Relaxed structures: P-3m1 CaMg2Sb2(0001) on P63/mmc MoSe2(0001)

7 cells of CaMg2Sb2(0001) on 13 of MoSe2(0001), with [4-510] along [7-5-20]; the film is strained by −3.0% and −3.0% in the plane and +1.9% along its normal. The learned potential PET-MAD placed the film on the substrate, for up to three pairs of terminations. DFT then relaxed up to 6 Å on each side of the interface, with the rest of the substrate held and the rest of the film rigid, and the same atoms of each slab alone.

The interface (21 Ca, 42 Mg, 52 Mo, 42 Sb and 104 Se atoms), relaxed in r2SCAN+rVV10:
261
Lattice="-3.31 11.466 0 -8.2749 -8.5995 0 0 0 60.48" pbc="T T F"
Se -8.27 -4.778 6.97
Se -4.96 -4.778 6.97
Se -9.925 -1.911 6.97
Se -6.615 -1.911 6.97
Se -3.305 -1.911 6.97
Se -8.27 0.955 6.97
Se -4.96 0.955 6.97
Se -1.65 0.955 6.97
Se -9.925 3.822 6.97
Se -6.615 3.822 6.97
Se -3.305 3.822 6.97
Se -4.96 6.688 6.97
Se -3.305 9.555 6.97
Mo -8.272 -6.689 8.625
Mo -6.617 -3.823 8.625
Mo -8.272 -0.956 8.625
Mo -4.962 -0.956 8.625
Mo -1.652 -0.956 8.625
Mo -9.927 1.91 8.625
Mo -6.617 1.91 8.625
Mo -3.307 1.91 8.625
Mo -8.272 4.777 8.625
Mo -4.962 4.777 8.625
Mo -1.652 4.777 8.625
Mo -6.617 7.643 8.625
Mo -3.307 7.643 8.625
Se -8.273 -4.779 10.274
Se -4.963 -4.779 10.274
Se -9.928 -1.913 10.274
Se -6.618 -1.912 10.274
Se -3.308 -1.913 10.274
Se -8.273 0.954 10.274
Se -4.963 0.954 10.274
Se -1.653 0.954 10.274
Se -9.928 3.82 10.274
Se -6.617 3.821 10.274
Se -3.308 3.821 10.274
Se -4.963 6.687 10.274
Se -3.308 9.553 10.274
Se -8.275 -6.689 13.559
Se -6.62 -3.822 13.559
Se -8.275 -0.955 13.559
Se -4.965 -0.956 13.559
Se -1.655 -0.955 13.559
Se -9.93 1.911 13.559
Se -6.62 1.911 13.559
Se -3.31 1.911 13.559
Se -8.275 4.777 13.559
Se -4.965 4.777 13.559
Se -1.655 4.777 13.559
Se -6.62 7.644 13.559
Se -3.31 7.644 13.559
Mo -8.275 -4.778 15.218
Mo -4.965 -4.777 15.218
Mo -9.93 -1.911 15.218
Mo -6.62 -1.911 15.218
Mo -3.31 -1.911 15.218
Mo -8.275 0.956 15.218
Mo -4.965 0.956 15.218
Mo -1.655 0.956 15.218
Mo -9.93 3.822 15.218
Mo -6.62 3.822 15.218
Mo -3.31 3.822 15.218
Mo -4.965 6.689 15.218
Mo -3.31 9.555 15.218
Se -8.275 -6.689 16.877
Se -6.62 -3.822 16.877
Se -8.275 -0.955 16.877
Se -4.965 -0.956 16.877
Se -1.655 -0.955 16.877
Se -9.93 1.911 16.877
Se -6.62 1.911 16.877
Se -3.31 1.911 16.877
Se -8.275 4.777 16.877
Se -4.965 4.777 16.877
Se -1.655 4.777 16.877
Se -6.62 7.644 16.877
Se -3.31 7.644 16.877
Se -8.275 -4.778 20.122
Se -4.965 -4.777 20.122
Se -9.93 -1.911 20.122
Se -6.62 -1.911 20.122
Se -3.31 -1.911 20.122
Se -8.275 0.956 20.122
Se -4.965 0.956 20.122
Se -1.655 0.956 20.122
Se -9.93 3.822 20.122
Se -6.62 3.822 20.122
Se -3.31 3.822 20.122
Se -4.965 6.689 20.122
Se -3.31 9.555 20.122
Mo -8.275 -6.689 21.781
Mo -6.62 -3.822 21.781
Mo -8.275 -0.955 21.781
Mo -4.965 -0.956 21.781
Mo -1.655 -0.955 21.781
Mo -9.93 1.911 21.781
Mo -6.62 1.911 21.781
Mo -3.31 1.911 21.781
Mo -8.275 4.777 21.781
Mo -4.965 4.777 21.781
Mo -1.655 4.777 21.781
Mo -6.62 7.644 21.781
Mo -3.31 7.644 21.781
Se -8.275 -4.778 23.44
Se -4.965 -4.777 23.44
Se -9.93 -1.911 23.44
Se -6.62 -1.911 23.44
Se -3.31 -1.911 23.44
Se -8.275 0.956 23.44
Se -4.965 0.956 23.44
Se -1.655 0.956 23.44
Se -9.93 3.822 23.44
Se -6.62 3.822 23.44
Se -3.31 3.822 23.44
Se -4.965 6.689 23.44
Se -3.31 9.555 23.44
Se -8.284 -6.682 26.638
Se -4.976 -0.96 26.649
Se -9.933 1.912 26.645
Se -6.618 1.919 26.649
Se -3.31 7.64 26.642
Se -6.628 7.653 26.646
Se -6.616 -3.818 26.652
Se -1.657 -0.95 26.659
Se -8.285 -0.949 26.663
Se -3.316 1.92 26.657
Se -8.276 4.777 26.662
Se -4.967 4.778 26.66
Se -1.662 4.777 26.664
Mo -8.268 -4.777 28.302
Mo -4.962 -4.771 28.313
Mo -9.941 -1.91 28.316
Mo -6.629 -1.912 28.313
Mo -3.321 -1.906 28.309
Mo -4.969 0.95 28.302
Mo -8.274 0.974 28.309
Mo -1.658 0.97 28.308
Mo -9.951 3.821 28.3
Mo -6.618 3.821 28.317
Mo -3.317 3.824 28.328
Mo -4.972 6.7 28.297
Mo -3.304 9.546 28.304
Se -8.282 -6.68 29.949
Se -6.607 -3.822 29.977
Se -4.98 -0.966 29.969
Se -1.645 -0.952 29.961
Se -8.29 -0.933 29.972
Se -9.937 1.915 29.978
Se -6.608 1.911 29.962
Se -3.322 1.909 29.984
Se -8.293 4.767 29.967
Se -4.97 4.798 29.982
Se -1.649 4.767 29.984
Se -3.32 7.641 29.955
Se -6.624 7.661 29.971
Mg -1.141 -0.759 32.736
Mg -8.894 -0.355 32.739
Mg -8.672 4.193 32.738
Mg -9.189 -4.812 32.762
Mg -5.147 -2.793 32.767
Mg -4.895 1.722 32.78
Mg -4.667 6.184 32.786
Sb -7.982 -7.162 33.588
Sb -7.74 -2.666 33.649
Sb -3.729 -0.607 33.633
Sb -7.52 1.852 33.616
Sb -7.265 6.362 33.638
Sb -3.239 8.398 33.601
Sb -3.489 3.887 33.673
Ca -6.562 -4.988 35.531
Ca -6.33 -0.47 35.532
Ca -2.294 1.566 35.534
Ca -10.113 1.985 35.526
Ca -6.101 4.027 35.537
Ca -2.068 6.088 35.536
Ca -5.846 8.541 35.529
Sb -9.164 -4.843 37.434
Sb -5.145 -2.796 37.432
Sb -1.124 -0.749 37.434
Sb -8.929 -0.336 37.434
Sb -4.908 1.709 37.434
Sb -8.694 4.165 37.434
Sb -4.673 6.215 37.433
Mg -7.984 -7.164 38.406
Mg -7.747 -2.659 38.406
Mg -3.728 -0.612 38.406
Mg -7.511 1.845 38.406
Mg -3.492 3.893 38.406
Mg -7.275 6.35 38.406
Mg -3.255 8.397 38.406
Mg -9.165 -4.845 40.35
Mg -5.146 -2.798 40.35
Mg -1.127 -0.75 40.35
Mg -8.929 -0.341 40.35
Mg -4.909 1.707 40.35
Mg -8.692 4.164 40.35
Mg -4.673 6.211 40.35
Sb -7.984 -7.165 41.33
Sb -7.747 -2.66 41.33
Sb -3.728 -0.613 41.33
Sb -7.511 1.845 41.33
Sb -3.492 3.892 41.33
Sb -7.274 6.349 41.33
Sb -3.255 8.396 41.33
Ca -6.565 -4.98 43.219
Ca -6.329 -0.476 43.219
Ca -2.31 1.572 43.219
Ca -10.112 1.981 43.219
Ca -6.093 4.029 43.219
Ca -2.073 6.076 43.219
Ca -5.856 8.533 43.219
Sb -9.166 -4.843 45.106
Sb -5.147 -2.795 45.106
Sb -1.127 -0.747 45.106
Sb -8.929 -0.338 45.106
Sb -4.91 1.71 45.106
Sb -8.693 4.166 45.106
Sb -4.674 6.214 45.106
Mg -7.984 -7.164 46.087
Mg -7.747 -2.659 46.087
Mg -3.728 -0.612 46.087
Mg -7.511 1.845 46.087
Mg -3.492 3.893 46.087
Mg -7.275 6.35 46.087
Mg -3.255 8.397 46.087
Mg -9.165 -4.845 48.031
Mg -5.146 -2.798 48.031
Mg -1.127 -0.75 48.031
Mg -8.929 -0.341 48.031
Mg -4.909 1.707 48.031
Mg -8.692 4.164 48.031
Mg -4.673 6.211 48.031
Sb -7.984 -7.165 49.011
Sb -7.747 -2.66 49.011
Sb -3.728 -0.613 49.011
Sb -7.511 1.845 49.011
Sb -3.492 3.892 49.011
Sb -7.274 6.349 49.011
Sb -3.255 8.396 49.011
Ca -6.565 -4.978 50.88
Ca -6.329 -0.473 50.88
Ca -2.31 1.574 50.88
Ca -10.112 1.984 50.88
Ca -6.093 4.031 50.88
Ca -2.073 6.079 50.88
Ca -5.856 8.536 50.88
Sb -9.168 -4.844 52.85
Sb -5.149 -2.797 52.85
Sb -1.13 -0.749 52.85
Sb -8.932 -0.34 52.85
Sb -4.912 1.708 52.85
Sb -8.695 4.165 52.85
Sb -4.676 6.212 52.85
Mg -7.988 -7.165 53.565
Mg -7.752 -2.661 53.565
Mg -3.733 -0.613 53.565
Mg -7.516 1.844 53.565
Mg -3.496 3.891 53.565
Mg -7.279 6.348 53.565
Mg -3.26 8.396 53.565

The strained slab of P-3m1 CaMg2Sb2(0001) alone (21 Ca, 42 Mg and 42 Sb atoms), relaxed in r2SCAN+rVV10:
105
Lattice="-3.31 11.466 0 -8.2749 -8.5995 0 0 0 34.56" pbc="T T F"
Mg -9.164 -4.838 6.936
Mg -5.145 -2.791 6.936
Mg -1.125 -0.743 6.936
Mg -8.928 -0.334 6.936
Mg -4.908 1.714 6.936
Mg -8.691 4.171 6.936
Mg -4.672 6.218 6.936
Sb -7.98 -7.16 7.651
Sb -7.744 -2.655 7.651
Sb -3.725 -0.608 7.651
Sb -7.508 1.849 7.651
Sb -3.488 3.897 7.651
Sb -7.271 6.354 7.651
Sb -3.252 8.401 7.651
Ca -6.56 -4.978 9.62
Ca -6.324 -0.474 9.62
Ca -2.305 1.574 9.62
Ca -10.107 1.983 9.62
Ca -6.088 4.031 9.62
Ca -2.068 6.078 9.62
Ca -5.851 8.535 9.62
Sb -9.162 -4.842 11.491
Sb -5.142 -2.795 11.491
Sb -1.123 -0.747 11.491
Sb -8.925 -0.338 11.491
Sb -4.906 1.71 11.491
Sb -8.689 4.167 11.491
Sb -4.67 6.215 11.491
Mg -7.981 -7.163 12.465
Mg -7.744 -2.658 12.465
Mg -3.725 -0.611 12.465
Mg -7.508 1.846 12.465
Mg -3.488 3.894 12.465
Mg -7.271 6.351 12.465
Mg -3.252 8.398 12.465
Mg -9.162 -4.844 14.409
Mg -5.143 -2.797 14.409
Mg -1.123 -0.749 14.409
Mg -8.925 -0.34 14.409
Mg -4.906 1.708 14.409
Mg -8.689 4.165 14.409
Mg -4.67 6.212 14.409
Sb -7.98 -7.163 15.389
Sb -7.744 -2.659 15.389
Sb -3.725 -0.611 15.389
Sb -7.508 1.846 15.389
Sb -3.488 3.893 15.389
Sb -7.271 6.35 15.389
Sb -3.252 8.398 15.389
Ca -6.562 -4.979 17.278
Ca -6.326 -0.475 17.278
Ca -2.306 1.573 17.278
Ca -10.108 1.982 17.278
Ca -6.089 4.03 17.278
Ca -2.07 6.077 17.278
Ca -5.853 8.534 17.278
Sb -9.163 -4.842 19.165
Sb -5.143 -2.794 19.165
Sb -1.124 -0.747 19.165
Sb -8.926 -0.337 19.165
Sb -4.907 1.71 19.165
Sb -8.69 4.168 19.165
Sb -4.671 6.215 19.165
Mg -7.981 -7.163 20.146
Mg -7.744 -2.658 20.146
Mg -3.725 -0.611 20.146
Mg -7.508 1.846 20.146
Mg -3.488 3.894 20.146
Mg -7.271 6.351 20.146
Mg -3.252 8.398 20.146
Mg -9.162 -4.844 22.09
Mg -5.143 -2.797 22.09
Mg -1.123 -0.749 22.09
Mg -8.925 -0.34 22.09
Mg -4.906 1.708 22.09
Mg -8.689 4.165 22.09
Mg -4.67 6.212 22.09
Sb -7.98 -7.163 23.07
Sb -7.744 -2.659 23.07
Sb -3.725 -0.611 23.07
Sb -7.508 1.846 23.07
Sb -3.488 3.893 23.07
Sb -7.271 6.35 23.07
Sb -3.252 8.398 23.07
Ca -6.562 -4.977 24.939
Ca -6.326 -0.472 24.939
Ca -2.306 1.575 24.939
Ca -10.108 1.985 24.939
Ca -6.089 4.032 24.939
Ca -2.07 6.08 24.939
Ca -5.853 8.537 24.939
Sb -9.165 -4.843 26.909
Sb -5.146 -2.796 26.909
Sb -1.126 -0.748 26.909
Sb -8.928 -0.339 26.909
Sb -4.909 1.709 26.909
Sb -8.692 4.166 26.909
Sb -4.673 6.213 26.909
Mg -7.985 -7.164 27.624
Mg -7.749 -2.66 27.624
Mg -3.729 -0.612 27.624
Mg -7.512 1.845 27.624
Mg -3.493 3.892 27.624
Mg -7.276 6.349 27.624
Mg -3.257 8.397 27.624
